Relaxed structures from a DFT study of an O vacancy holding one H in amorphous InGaZnO4 of low density (5.53 g/cm³)

They can include metastable forms and reference structures, such as a clean host or a free molecule. Learned potentials proposed many of the starting structures, and made any amorphous part.

A periodic cell (24 Ga, 1 H, 24 In, 95 O and 24 Zn atoms, charge +1), relaxed in r2SCAN:
168
Lattice="13.1285 0 0 0 13.1285 0 0 0 13.1285" pbc="T T T"
Ga 11.53 0.318 0.003
O 7.731 0.14 0.123
Zn 6.186 3.549 0.117
Zn 0.084 10.742 0.282
O 1.361 7.535 0.369
O 11.258 11.582 0.366
In 5.748 9.919 0.538
Zn 1.44 0.705 0.598
O 0.452 4.075 0.736
O 3.618 9.676 0.744
Ga 6.085 0.396 0.793
O 6.1 7.962 0.811
In 9.941 6.592 0.869
Zn 9.962 10.048 0.85
O 2.856 5.17 0.959
O 5.844 5.17 1.126
O 5.294 11.887 1.068
O 12.798 0.996 1.163
Zn 9.43 2.876 1.166
O 10.623 4.523 1.249
O 8.05 10.562 1.192
Zn 12.584 8.075 1.435
O 10.729 8.47 1.382
Ga 2.28 8.695 1.495
In 3.274 11.627 1.453
Zn 4.024 1.892 1.855
Zn 12.847 2.672 1.938
Zn 1.313 6.001 1.867
O 0.743 9.785 1.873
O 2.719 0.43 2.123
Ga 4.296 5.036 2.14
O 5.84 1.215 2.416
O 8.712 6.368 2.482
In 6.703 6.925 2.528
O 12.885 6.642 2.732
O 3.91 3.44 2.947
O 2.421 7.588 2.949
O 9.587 2.665 3.055
Zn 10.787 4.22 3.349
O 4.782 6.346 3.337
In 7.762 10.765 3.255
O 3.073 10.891 3.406
O 12.627 3.58 3.497
O 7.216 8.803 3.512
Zn 1.199 10.357 3.821
Zn 1.99 0.188 3.893
O 5.921 11.599 3.867
Ga 6.013 0.339 4.011
Ga 3.652 7.48 4.28
In 9.29 6.879 4.421
Ga 12.733 7.458 4.357
O 11.001 8.048 4.376
O 7.77 0.454 4.52
Ga 8.856 1.977 4.547
O 9.331 11.055 4.529
O 7.162 6.39 4.64
Ga 4.431 10.745 4.63
O 1.743 1.879 4.683
O 4.521 0.949 4.932
Ga 0.544 3.232 4.936
O 0.664 8.871 4.872
O 4.649 8.918 4.905
O 1.062 12.016 4.876
In 3.583 2.976 4.982
O 10.288 5.137 4.981
Zn 10.257 9.565 5.247
O 1.961 4.367 5.34
Ga 6.882 4.808 5.422
O 7.833 3.191 5.511
In 6.668 8.536 5.515
O 5.148 4.3 5.739
Zn 9.052 12.554 5.697
O 10.005 1.153 5.794
O 13.083 6.354 5.852
O 3.129 6.879 5.993
O 8.731 8.241 6.062
O 12.434 3.312 6.315
Ga 1.653 5.827 6.349
O 4.296 11.519 6.296
Zn 0.284 9.381 6.624
O 6.927 10.449 6.559
Ga 4.149 0.364 6.669
In 11.511 5.204 6.654
O 11.44 9.906 6.737
Ga 1.168 12.306 6.687
In 11.628 1.566 7.002
O 7.618 5.179 7.122
O 3.857 2.377 7.179
O 12.612 12.901 7.184
O 2.478 0.199 7.433
Ga 8.165 3.43 7.396
Ga 5.087 3.709 7.493
O 6.214 7.76 7.451
O 1.343 10.696 7.597
O 9.285 11.904 7.632
In 4.347 7.029 7.732
Ga 5.667 11.349 7.651
Zn 11.259 11.654 7.659
H 9.655 3.186 7.75
O 10.498 6.708 7.781
In 8.227 7.02 7.816
Ga 8.274 10.295 7.812
O 5.522 0.075 7.901
O 6.593 2.916 8.183
O 1.486 5.732 8.224
In 11.083 8.688 8.421
O 4.474 5.103 8.528
O 0.081 8.508 8.457
Zn 2.659 1.75 8.673
Zn 2.938 10.195 8.664
O 0.946 2.536 8.823
O 11.768 4.678 8.838
O 2.995 8.195 8.76
O 8.968 8.89 8.791
O 11.347 1.366 9.057
Ga 1.384 7.392 9.066
O 4.725 10.651 9.137
O 7.181 11.03 9.134
Zn 5.926 1.489 9.246
O 11.587 10.662 9.346
Zn 0.349 10.356 9.442
Zn 8.411 12.576 9.37
Ga 10.603 5.978 9.607
In 0.687 4.371 9.682
O 8.713 6.135 9.716
In 10.772 3.073 10.004
Zn 6.031 9.507 10.038
In 0.04 1.219 10.219
O 4.275 2.426 10.166
O 8.744 2.831 10.249
O 1.959 10.673 10.342
O 6.977 0.407 10.417
O 11.01 7.655 10.38
In 4.285 4.617 10.536
O 2.022 0.693 10.628
Zn 5.562 12.094 10.57
O 0.767 6.882 10.745
O 6.706 7.946 10.755
In 8.777 8.042 10.97
O 9.42 12.517 11.048
O 12.636 3.179 11.153
O 2.223 4.484 11.237
O 10.463 4.84 11.195
In 8.298 4.657 11.324
In 11.106 11.14 11.296
Ga 2.347 12.118 11.311
O 4.1 6.525 11.441
O 6.174 4.677 11.491
O 12.383 12.931 11.526
Ga 12.474 7.807 11.609
O 4.094 12.743 11.645
Ga 3.776 1.461 11.686
In 8.505 1.389 11.764
O 6.266 10.634 11.759
O 12.62 9.617 11.886
O 9.453 9.817 11.917
Zn 2.357 6.755 12.061
In 6.004 6.675 12.336
In 8.099 11.43 12.323
O 8.427 6.529 12.492
In 11.907 4.511 12.714
O 10.336 1.674 12.908
O 11.9 6.633 12.91
O 2.595 2.138 13.026
O 8.054 3.188 12.959
Ga 2.043 3.886 12.987
O 5.176 1.839 13.052
O 1.685 11.967 13.09

A periodic cell (24 Ga, 1 H, 24 In, 95 O and 24 Zn atoms, charge +1), relaxed in HSE06:
168
Lattice="13.1285 0 0 0 13.1285 0 0 0 13.1285" pbc="T T T"
Ga 11.54 0.304 0.044
O 7.731 0.136 0.117
O 5.185 1.861 0.069
Zn 6.234 3.586 0.159
Zn 0.118 10.763 0.247
O 1.405 7.511 0.375
O 11.27 11.572 0.377
Zn 1.465 0.716 0.547
In 5.742 9.931 0.536
O 0.433 4.025 0.668
O 6.115 7.985 0.825
O 3.632 9.693 0.755
Ga 6.128 0.382 0.859
In 9.943 6.597 0.885
Zn 9.981 10.046 0.853
O 2.849 5.072 1.014
O 5.272 11.9 1.048
O 12.833 0.959 1.187
Zn 9.447 2.881 1.185
O 10.628 4.541 1.233
O 5.851 5.184 1.172
O 8.059 10.572 1.205
Zn 12.599 8.049 1.403
O 10.742 8.459 1.372
In 3.262 11.635 1.443
Ga 2.298 8.697 1.48
O 0.772 9.794 1.832
Zn 12.866 2.667 1.909
Zn 1.368 6.026 1.885
Zn 4.101 1.84 2.021
O 2.723 0.445 2.101
Ga 4.308 5.01 2.173
O 5.915 1.176 2.483
O 8.702 6.4 2.485
In 6.692 6.925 2.541
O 12.916 6.647 2.725
O 2.441 7.615 2.947
O 3.981 3.429 3.025
O 9.584 2.676 3.077
O 4.77 6.348 3.344
In 7.773 10.727 3.261
Zn 10.807 4.202 3.365
O 3.074 10.927 3.408
O 12.643 3.567 3.477
O 7.182 8.795 3.533
Zn 1.888 0.199 3.843
Zn 1.18 10.343 3.778
O 5.952 11.59 3.876
Ga 6.064 0.32 4.083
Ga 3.655 7.485 4.286
Ga 12.716 7.45 4.344
In 9.271 6.844 4.431
O 10.98 8.013 4.375
O 9.331 11.034 4.527
O 7.804 0.459 4.578
O 1.754 1.896 4.634
Ga 8.871 1.988 4.574
O 7.147 6.359 4.636
Ga 4.442 10.744 4.613
O 0.955 12.008 4.793
Ga 0.544 3.233 4.922
O 0.632 8.873 4.852
O 4.646 8.922 4.911
O 4.596 0.989 4.982
In 3.58 2.965 5.038
O 10.297 5.133 4.989
Zn 10.248 9.532 5.248
O 1.959 4.346 5.372
O 7.826 3.196 5.52
Ga 6.853 4.801 5.452
In 6.662 8.527 5.53
Zn 9.101 12.55 5.69
O 10.04 1.161 5.792
O 5.129 4.288 5.801
O 13.082 6.344 5.836
O 3.121 6.869 5.99
O 8.715 8.202 6.049
O 12.418 3.314 6.284
Ga 1.644 5.821 6.347
O 4.333 11.525 6.276
Zn 0.257 9.371 6.608
O 6.921 10.419 6.602
Ga 1.108 12.264 6.605
Ga 4.157 0.345 6.668
In 11.513 5.213 6.652
O 11.415 9.904 6.747
In 11.648 1.575 7
O 7.632 5.182 7.127
O 2.421 0.206 7.224
O 3.822 2.36 7.249
O 12.588 12.895 7.16
Ga 8.148 3.431 7.396
O 6.202 7.719 7.437
Ga 5.049 3.693 7.548
O 1.34 10.691 7.559
O 9.275 11.913 7.645
In 4.34 7.006 7.72
Ga 5.654 11.336 7.662
Zn 11.245 11.652 7.676
H 9.634 3.169 7.769
O 10.5 6.723 7.778
In 8.226 7.023 7.815
Ga 8.264 10.321 7.851
O 5.459 0.052 7.968
O 6.582 2.914 8.18
O 1.454 5.729 8.218
O 0.066 8.51 8.437
In 11.073 8.698 8.425
Zn 2.484 1.622 8.571
O 4.466 5.111 8.564
O 2.984 8.16 8.736
Zn 2.93 10.153 8.668
O 0.844 2.541 8.772
O 11.757 4.696 8.82
O 8.961 8.897 8.785
O 11.299 1.373 9.036
Ga 1.361 7.391 9.044
O 4.724 10.612 9.124
O 7.174 11.06 9.165
Zn 5.917 1.511 9.272
Zn 0.358 10.368 9.409
O 11.591 10.668 9.361
Zn 8.417 12.605 9.386
Ga 10.594 5.995 9.593
In 0.69 4.347 9.662
O 8.711 6.154 9.717
In 10.767 3.106 9.957
Zn 6.031 9.522 10.07
In 13.095 1.206 10.197
O 1.909 0.564 10.314
O 4.4 2.511 10.296
O 8.768 2.843 10.29
O 1.965 10.64 10.339
O 6.998 0.442 10.432
O 11.001 7.669 10.369
In 4.315 4.653 10.574
Zn 5.585 12.117 10.552
O 0.762 6.937 10.733
O 6.726 7.977 10.799
In 8.789 8.045 10.979
O 12.609 3.186 11.117
O 9.419 12.512 11.068
O 2.208 4.552 11.225
O 10.469 4.859 11.173
Ga 2.346 12.154 11.217
In 8.318 4.67 11.34
In 11.105 11.147 11.307
O 6.209 4.725 11.536
O 4.123 6.531 11.49
O 4.076 12.825 11.547
O 12.354 12.944 11.546
Ga 12.459 7.823 11.591
In 8.538 1.392 11.787
Ga 3.949 1.525 11.772
O 6.262 10.668 11.778
O 12.602 9.622 11.895
O 9.451 9.824 11.918
Zn 2.34 6.76 12.007
In 8.105 11.428 12.335
In 6.026 6.704 12.357
O 8.462 6.541 12.495
In 11.899 4.532 12.692
O 2.534 2.116 12.841
Ga 2.034 3.873 12.95
O 11.91 6.643 12.892
O 10.332 1.641 12.971
O 8.077 3.189 12.968
O 1.727 11.989 13.024

A periodic cell (24 Ga, 24 In, 96 O and 24 Zn atoms), relaxed in r2SCAN:
168
Lattice="13.1285 0 0 0 13.1285 0 0 0 13.1285" pbc="T T T"
O 1.666 11.804 0.048
Ga 11.532 0.278 0.085
O 2.827 2.287 0.129
Zn 6.183 3.555 0.117
O 7.708 0.116 0.156
O 1.277 7.581 0.264
Zn 0.015 10.688 0.348
Zn 1.482 0.727 0.361
O 11.224 11.533 0.432
In 5.627 9.912 0.532
Ga 6.026 0.388 0.749
O 0.459 4.073 0.766
In 10.031 6.519 0.806
O 6.108 7.984 0.794
Zn 9.812 10.036 0.829
O 2.785 5.357 0.943
O 3.518 9.623 0.881
O 5.185 11.891 1.014
O 12.882 0.993 1.131
O 5.81 5.197 1.106
O 10.749 8.482 1.087
Zn 9.388 2.831 1.224
O 7.967 10.577 1.191
O 10.61 4.45 1.298
Ga 2.108 8.643 1.549
Zn 0.882 6.002 1.574
In 3.201 11.594 1.568
Zn 3.913 1.923 1.878
Zn 12.961 2.608 2.011
O 0.58 9.759 2.02
O 2.63 0.419 2.075
Ga 4.232 5.155 2.105
Zn 12.168 8.469 2.288
O 5.731 1.212 2.367
O 8.774 6.488 2.419
In 6.726 6.949 2.51
O 12.782 6.678 2.828
O 3.899 3.537 2.905
O 9.619 2.636 3.096
O 2.328 7.658 3.05
O 4.773 6.438 3.307
In 7.745 10.78 3.26
Zn 10.829 4.193 3.368
O 12.68 3.583 3.519
O 7.217 8.813 3.526
O 3.01 10.912 3.536
Zn 1.783 0.201 3.785
O 5.877 11.582 3.814
Ga 5.996 0.326 3.946
Zn 1.166 10.297 3.961
O 11.109 8.189 4.189
Ga 3.623 7.516 4.298
O 7.768 0.376 4.417
In 9.368 6.917 4.358
O 1.806 1.927 4.528
Ga 8.844 1.901 4.537
O 9.341 10.997 4.523
O 7.236 6.366 4.579
Ga 12.776 7.315 4.552
Ga 4.435 10.726 4.661
O 0.825 12.052 4.75
O 4.614 1 4.946
In 3.661 3.004 4.913
O 10.425 5.239 4.942
Ga 0.583 3.214 4.969
O 0.653 8.788 5.014
O 4.668 8.912 4.969
Zn 10.291 9.55 5.324
Ga 6.97 4.799 5.392
O 7.903 3.172 5.502
O 2.011 4.275 5.528
In 6.718 8.52 5.525
O 5.231 4.315 5.696
Zn 9.059 12.474 5.696
O 9.955 1.056 5.77
O 13.066 6.218 6.005
O 3.134 6.857 6.012
O 8.814 8.194 6.017
O 4.361 11.548 6.302
O 12.526 3.202 6.367
Ga 1.684 5.785 6.457
Ga 4.184 0.352 6.641
O 6.984 10.442 6.584
Ga 1.069 12.317 6.565
In 11.413 4.998 6.789
Zn 0.304 9.383 6.76
O 11.448 9.86 6.825
O 2.391 0.335 7.119
In 11.455 1.585 7.072
O 3.934 2.435 7.093
O 7.67 5.169 7.102
O 12.551 12.925 7.14
Ga 8.251 3.424 7.387
O 6.278 7.729 7.437
O 1.48 10.735 7.381
Ga 5.191 3.749 7.459
O 10.038 3.377 7.693
In 4.376 7.059 7.735
Ga 5.698 11.347 7.669
O 9.315 11.904 7.677
O 10.544 6.694 7.845
In 8.312 6.994 7.818
Zn 11.321 11.632 7.765
Zn 2.31 2.076 7.944
Ga 8.304 10.307 7.879
O 5.467 0.074 7.967
O 6.661 2.87 8.134
O 1.638 5.717 8.327
O 4.582 5.123 8.513
In 11.137 8.654 8.536
O 0.16 8.555 8.61
Zn 2.887 10.262 8.593
O 3.038 8.237 8.779
O 8.998 8.876 8.8
O 0.958 2.545 9.011
O 11.966 4.816 8.975
Ga 1.463 7.38 9.145
O 4.712 10.612 9.101
O 11.395 1.268 9.154
O 7.175 11.039 9.163
Zn 5.891 1.543 9.302
O 11.588 10.627 9.437
Zn 8.4 12.628 9.366
Ga 10.678 5.998 9.711
O 8.758 6.138 9.736
In 10.729 3.099 9.789
In 0.729 4.428 9.851
Zn 5.983 9.48 10.046
Zn 0.277 10.104 9.97
O 4.349 2.491 10.232
O 1.942 10.885 10.234
O 8.721 2.77 10.254
O 6.968 0.402 10.414
In 0.019 1.206 10.354
In 4.327 4.616 10.521
O 11.067 7.649 10.523
Zn 5.53 12.104 10.488
O 0.838 6.835 10.807
O 6.734 7.955 10.758
In 8.806 8.02 10.986
O 9.368 12.524 11.074
O 12.606 3.123 11.173
O 10.436 4.74 11.179
O 2.286 4.463 11.308
In 8.309 4.617 11.303
In 11.019 11.16 11.345
O 1.819 0.803 11.372
O 4.156 6.536 11.41
Ga 2.343 12.122 11.441
O 6.211 4.688 11.492
O 4.074 12.801 11.516
O 12.331 12.859 11.596
Ga 3.8 1.532 11.717
In 8.507 1.382 11.803
O 6.154 10.626 11.75
Ga 12.622 7.709 11.884
O 12.704 9.583 11.855
O 9.371 9.848 11.905
Zn 2.464 6.737 12.146
In 6.057 6.67 12.333
In 7.983 11.436 12.286
O 8.451 6.502 12.494
In 11.816 4.256 12.73
O 5.317 1.818 12.907
O 11.952 6.37 12.93
O 10.334 1.634 13.007
O 8.066 3.188 12.991
Ga 2.1 3.941 13.071

A periodic cell (24 Ga, 1 H, 24 In, 95 O and 24 Zn atoms, net moment 1 μB), relaxed in r2SCAN:
168
Lattice="13.1285 0 0 0 13.1285 0 0 0 13.1285" pbc="T T T"
O 5.279 1.828 0.114
O 10.665 1.835 0.109
O 8.204 3.215 0.098
Zn 6.302 3.57 0.231
Ga 11.694 0.293 0.251
Zn 0.027 10.7 0.296
O 3.149 4.92 0.359
O 11.223 11.593 0.425
O 1.554 7.374 0.496
In 5.831 9.982 0.541
Zn 1.523 0.755 0.62
Zn 9.566 10.115 0.643
O 0.477 4.122 0.696
Ga 6.282 0.309 0.84
O 6.176 8.006 0.846
O 3.588 9.658 0.796
In 10.061 6.549 0.882
O 10.586 8.582 1.032
O 5.276 11.941 1.049
O 5.918 5.214 1.147
Zn 0.375 6.024 1.276
O 7.84 10.612 1.286
In 3.255 11.644 1.309
O 12.95 0.95 1.427
O 10.742 4.525 1.363
Zn 9.409 3.072 1.555
Ga 2.205 8.683 1.559
Ga 4.183 5.03 1.879
O 0.597 9.782 1.904
Zn 4.284 1.809 2.034
Zn 13.014 2.714 1.991
O 2.85 0.488 2.058
Zn 12.064 8.671 2.198
O 8.719 6.282 2.432
O 6.156 1.167 2.464
In 6.668 6.848 2.527
O 12.701 6.873 2.744
O 3.991 3.482 2.877
O 4.552 6.418 3.076
O 2.376 8.302 3.326
In 7.9 10.639 3.325
O 9.804 2.721 3.354
O 12.861 3.826 3.426
O 3.128 11.131 3.352
Zn 10.991 4.335 3.487
O 7.55 8.623 3.625
Zn 2.009 0.128 3.8
Zn 1.388 10.19 3.878
O 6.112 11.588 3.944
Ga 6.23 0.327 4.093
O 10.983 8.268 4.116
In 9.246 6.995 4.305
Ga 3.707 7.55 4.258
Ga 4.518 10.727 4.441
Ga 12.681 7.461 4.463
O 1.8 1.9 4.551
O 7.045 6.294 4.626
O 9.426 11.045 4.615
O 7.929 0.534 4.723
O 4.881 8.923 4.738
O 0.995 11.957 4.709
O 4.632 0.99 4.829
Ga 9.034 2.04 4.841
In 3.632 2.988 4.907
Ga 0.639 3.288 4.901
O 10.446 5.406 4.978
O 0.433 8.96 4.991
Zn 10.277 9.529 5.41
O 2.058 4.339 5.463
Ga 6.855 4.781 5.551
In 6.769 8.485 5.595
O 7.97 3.275 5.709
Zn 9.267 12.566 5.748
O 5.18 4.093 5.859
O 0.036 6.371 5.892
O 3.259 6.895 5.978
O 10.111 1.213 6.143
O 12.383 3.369 6.123
O 8.814 8.102 6.088
O 4.208 11.375 6.127
Ga 1.759 5.875 6.367
Ga 4.14 0.322 6.495
Ga 1.147 12.118 6.517
In 11.57 5.26 6.729
O 7.074 10.352 6.733
Zn 0.304 9.247 6.811
O 11.447 9.762 6.896
O 2.46 0.081 7.123
O 12.678 12.856 7.108
In 11.988 1.668 7.163
O 3.803 2.188 7.302
O 7.442 5.204 7.291
Ga 5.555 11.149 7.39
O 5.703 12.99 7.375
O 6.237 7.762 7.517
O 1.408 10.616 7.522
Ga 5.031 3.496 7.628
Ga 8.176 3.537 7.594
Zn 11.496 11.536 7.736
O 9.505 11.879 7.659
In 4.404 6.932 7.798
O 10.48 6.678 7.873
In 8.281 7.01 7.905
H 9.604 3.392 8.139
Ga 8.364 10.448 8.09
O 1.659 5.746 8.228
O 6.611 2.725 8.299
Zn 2.271 1.448 8.448
O 0.606 2.422 8.534
Zn 6.773 0.726 8.569
O 4.575 5.003 8.58
In 11.131 8.592 8.604
O 0.142 8.453 8.653
Zn 2.87 10.154 8.675
O 12.019 4.864 8.788
O 3.073 8.162 8.786
O 9.023 8.881 8.858
In 9.351 0.563 8.957
O 4.734 10.653 8.999
O 11.207 1.335 9.055
Ga 1.494 7.329 9.209
O 7.308 11.017 9.435
In 0.716 4.262 9.537
O 11.634 10.639 9.489
Ga 10.673 5.765 9.692
O 8.775 6.064 9.775
Zn 6.038 9.49 10.034
Zn 0.312 10.05 9.973
O 1.677 0.537 10.153
In 12.893 1.358 10.305
O 6.442 0.333 10.427
Zn 6.431 2.403 10.444
O 2.029 10.649 10.406
O 4.529 2.625 10.519
O 8.33 2.602 10.505
O 11.047 7.519 10.528
Zn 5.08 12.019 10.469
In 4.334 4.739 10.639
O 6.817 7.972 10.779
O 0.947 7.002 10.927
O 9.529 12.838 10.907
O 2.261 4.539 10.951
In 8.879 8.056 10.996
O 10.489 4.571 11.153
Ga 2.088 12.25 11.237
O 0.001 3.183 11.331
In 8.44 4.626 11.384
O 4.288 6.666 11.395
In 11.037 11.266 11.37
In 7.78 11.703 11.397
O 6.316 4.615 11.549
O 5.97 10.659 11.704
O 3.819 12.843 11.659
O 12.355 13.004 11.669
Ga 12.539 7.695 11.769
O 9.258 10.074 11.764
Ga 3.986 1.527 11.875
O 12.637 9.57 11.869
In 8.945 1.477 12.13
Zn 2.591 6.68 12.213
In 6.163 6.707 12.367
O 8.529 6.532 12.515
Ga 1.873 3.807 12.625
O 2.457 2.072 12.739
In 11.772 4.102 12.661
O 7.784 0.015 13.022
O 12.021 6.381 12.96
O 1.557 11.997 13.063

A periodic cell (24 Ga, 1 H, 24 In, 95 O and 24 Zn atoms, net moment 1 μB), relaxed in HSE06:
168
Lattice="13.1285 0 0 0 13.1285 0 0 0 13.1285" pbc="T T T"
O 5.279 1.831 0.127
O 8.213 3.221 0.078
O 10.567 1.735 0.186
Zn 6.325 3.585 0.241
Ga 11.673 0.273 0.274
Zn 0.043 10.7 0.292
O 3.214 4.914 0.384
O 11.239 11.568 0.428
O 1.609 7.366 0.512
In 5.834 9.977 0.541
Zn 1.525 0.749 0.608
Zn 9.571 10.109 0.646
O 0.506 4.159 0.67
Ga 6.262 0.297 0.838
O 6.181 8.004 0.846
O 3.598 9.661 0.807
In 10.056 6.551 0.886
O 5.262 11.928 1.038
O 10.582 8.571 1.052
O 5.951 5.216 1.184
O 10.771 4.527 1.311
Zn 0.403 6.058 1.285
O 7.839 10.592 1.304
In 3.256 11.635 1.326
O 12.949 0.978 1.396
Zn 9.486 3.024 1.502
Ga 2.226 8.683 1.576
Zn 12.988 2.757 1.934
Ga 4.226 5.031 1.912
O 0.608 9.77 1.895
Zn 4.283 1.805 2.05
O 2.844 0.476 2.055
Zn 12.066 8.662 2.205
O 8.739 6.311 2.445
O 6.142 1.137 2.466
In 6.687 6.854 2.531
O 12.717 6.877 2.758
O 4.008 3.481 2.898
O 4.576 6.426 3.096
O 9.776 2.739 3.343
O 2.389 8.289 3.335
In 7.88 10.623 3.333
O 12.844 3.794 3.429
O 3.132 11.105 3.35
Zn 10.98 4.304 3.516
O 7.513 8.624 3.641
Zn 1.977 0.15 3.79
Zn 1.376 10.188 3.872
O 6.104 11.58 3.952
Ga 6.223 0.318 4.099
O 10.978 8.239 4.137
In 9.252 6.967 4.329
Ga 3.716 7.546 4.272
Ga 4.512 10.717 4.449
Ga 12.68 7.455 4.474
O 1.812 1.911 4.554
O 7.066 6.271 4.621
O 9.406 11.036 4.608
O 7.921 0.535 4.717
O 0.989 11.96 4.694
O 4.641 1.002 4.844
Ga 9.023 2.036 4.821
O 4.872 8.92 4.777
In 3.635 2.992 4.914
Ga 0.638 3.283 4.897
O 10.458 5.396 5.001
O 0.422 8.957 4.988
Zn 10.27 9.523 5.401
O 2.055 4.333 5.458
Ga 6.854 4.772 5.556
In 6.765 8.47 5.603
O 7.958 3.261 5.701
Zn 9.269 12.569 5.733
O 5.178 4.09 5.873
O 0.041 6.363 5.895
O 3.259 6.873 5.983
O 10.124 1.214 6.096
O 12.4 3.361 6.138
O 8.802 8.085 6.085
O 4.2 11.378 6.125
Ga 1.758 5.859 6.372
Ga 4.133 0.327 6.496
Ga 1.137 12.122 6.501
In 11.586 5.257 6.741
Zn 0.285 9.272 6.805
O 7.056 10.327 6.758
O 11.428 9.769 6.901
O 2.443 0.097 7.091
In 11.969 1.655 7.143
O 12.659 12.852 7.073
O 3.804 2.183 7.323
O 7.474 5.191 7.281
Ga 5.538 11.141 7.384
O 5.69 12.977 7.369
O 6.236 7.715 7.5
O 1.41 10.625 7.505
Ga 5.021 3.498 7.639
Ga 8.175 3.516 7.577
Zn 11.479 11.545 7.743
O 9.48 11.893 7.665
In 4.399 6.924 7.792
O 10.483 6.683 7.87
In 8.286 7.001 7.901
H 9.598 3.33 8.137
Ga 8.353 10.453 8.1
O 1.644 5.736 8.232
O 6.605 2.73 8.296
Zn 2.239 1.434 8.442
Zn 6.756 0.738 8.54
O 0.591 2.424 8.547
O 4.571 5.007 8.59
O 0.13 8.459 8.645
In 11.121 8.599 8.596
Zn 2.866 10.146 8.674
O 12.032 4.893 8.792
O 3.064 8.146 8.766
O 9.02 8.881 8.849
In 9.352 0.555 8.988
O 11.212 1.298 9.031
O 4.735 10.649 8.996
Ga 1.478 7.329 9.188
In 0.714 4.247 9.544
O 11.622 10.647 9.496
O 7.314 11.011 9.456
Ga 10.666 5.782 9.678
O 8.771 6.077 9.772
Zn 0.304 10.055 9.964
O 1.632 0.522 10.149
Zn 6.037 9.499 10.055
In 12.868 1.361 10.312
O 6.46 0.348 10.401
Zn 6.443 2.404 10.433
O 2.021 10.658 10.392
O 8.344 2.604 10.511
O 11.044 7.534 10.515
Zn 5.107 12.032 10.461
O 4.546 2.658 10.552
In 4.339 4.755 10.648
O 6.828 7.988 10.805
O 0.955 7.048 10.919
O 9.516 12.83 10.915
O 2.256 4.553 10.973
In 8.88 8.054 10.989
O 10.486 4.606 11.144
Ga 2.099 12.254 11.225
O 13.076 3.193 11.3
In 8.447 4.627 11.389
O 4.306 6.669 11.399
In 11.036 11.272 11.375
In 7.788 11.685 11.404
O 6.328 4.65 11.563
O 3.821 12.873 11.61
Ga 12.534 7.72 11.741
O 5.975 10.668 11.716
O 12.313 13.022 11.679
O 9.268 10.071 11.766
Ga 3.997 1.543 11.886
O 12.637 9.583 11.86
In 8.907 1.464 12.134
Zn 2.597 6.726 12.179
In 6.176 6.715 12.37
O 8.553 6.54 12.509
In 11.826 4.229 12.612
O 2.457 2.081 12.732
Ga 1.947 3.837 12.667
O 7.747 0 13.003
O 12.038 6.424 12.954
O 1.581 11.996 13.053
